Relaxed structures: I4/mmm Gd2BiO2(001) on Im-3m K(100)

2 cells of Gd2BiO2(001) on 1 of K(100), with [110] along [001]; the film is strained by −3.4% and −3.4% in the plane and +2.6% along its normal. The learned potential PET-MAD placed the film on the substrate, for up to three pairs of terminations. DFT then relaxed up to 6 Å on each side of the interface, with the rest of the substrate held and the rest of the film rigid, and the same atoms of each slab alone.

The interface (4 Bi, 8 Gd, 5 K and 8 O atoms), relaxed in r2SCAN+rVV10:
25
Lattice="5.304 0 0 0 5.304 0 0 0 36" pbc="T T F"
K 0.001 5.303 6.513
K 2.653 2.647 9.162
K 0 0 11.811
K 2.644 2.415 15.703
K 5.293 5.06 15.919
Bi 5.293 2.412 18.22
Bi 2.641 5.067 18.22
Gd 2.64 2.416 20.539
Gd 5.292 5.068 20.539
O 1.314 1.091 21.727
O 3.966 1.091 21.727
O 1.314 3.742 21.727
O 3.966 3.742 21.727
Gd 5.292 2.416 22.912
Gd 2.64 5.068 22.912
Bi 2.64 2.417 25.137
Bi 5.292 5.069 25.137
Gd 5.293 2.418 27.261
Gd 2.641 5.07 27.261
O 1.316 1.091 28.505
O 3.969 1.092 28.504
O 1.317 3.744 28.504
O 3.968 3.743 28.505
Gd 2.643 2.418 29.547
Gd 5.295 5.07 29.547

The strained slab of I4/mmm Gd2BiO2(001) alone (4 Bi, 8 Gd and 8 O atoms), relaxed in r2SCAN+rVV10:
20
Lattice="5.304 0 0 0 5.304 0 0 0 25.6" pbc="T T F"
Bi 4.936 2.42 6.995
Bi 3.004 5.072 6.982
Gd 2.652 2.42 9.505
Gd 5.284 5.072 9.505
O 1.316 1.094 10.69
O 3.968 1.094 10.71
O 1.316 3.746 10.69
O 3.968 3.746 10.71
Gd 5.3 2.42 11.873
Gd 2.636 5.072 11.873
Bi 2.642 2.42 14.114
Bi 5.294 5.072 14.114
Gd 5.295 2.421 16.239
Gd 2.643 5.073 16.239
O 1.317 1.095 17.482
O 3.97 1.095 17.482
O 1.318 3.747 17.482
O 3.969 3.747 17.482
Gd 2.644 2.421 18.525
Gd 5.296 5.073 18.525

The interface (4 Bi, 8 Gd, 5 K and 8 O atoms), relaxed in r2SCAN+rVV10:
25
Lattice="5.304 0 0 0 5.304 0 0 0 38.4" pbc="T T F"
K 0.001 5.303 6.544
K 2.653 2.647 9.193
K 0 0 11.842
K 2.645 2.659 14.599
K 5.291 0.011 16.858
Gd 2.624 0.012 20.394
Gd 5.276 2.664 20.394
O 1.3 1.34 21.517
O 3.948 1.34 21.517
O 1.3 3.988 21.517
O 3.948 3.988 21.517
Gd 5.276 0.012 22.761
Gd 2.624 2.664 22.768
Bi 2.624 0.012 24.945
Bi 5.276 2.664 24.945
Gd 5.27 0.011 27.204
Gd 2.618 2.663 27.204
O 1.295 1.336 28.322
O 3.947 1.337 28.322
O 1.295 3.989 28.322
O 3.947 3.988 28.322
Gd 2.622 0.011 29.498
Gd 5.274 2.663 29.498
Bi 5.271 0.015 31.958
Bi 2.619 2.667 31.958

The strained slab of I4/mmm Gd2BiO2(001) alone (4 Bi, 8 Gd and 8 O atoms), relaxed in r2SCAN+rVV10:
20
Lattice="5.304 0 0 0 5.304 0 0 0 25.6" pbc="T T F"
Gd 2.622 0.006 6.978
Gd 5.274 2.658 6.978
O 1.296 1.332 8.085
O 3.948 1.332 8.085
O 1.296 3.984 8.085
O 3.948 3.984 8.085
Gd 5.274 0.006 9.36
Gd 2.622 2.658 9.36
Bi 2.621 0.006 11.496
Bi 5.274 2.658 11.496
Gd 5.268 0.005 13.756
Gd 2.616 2.657 13.756
O 1.293 1.33 14.874
O 3.945 1.331 14.874
O 1.293 3.983 14.874
O 3.945 3.982 14.874
Gd 2.619 0.005 16.05
Gd 5.272 2.657 16.05
Bi 5.268 0.009 18.51
Bi 2.616 2.661 18.51
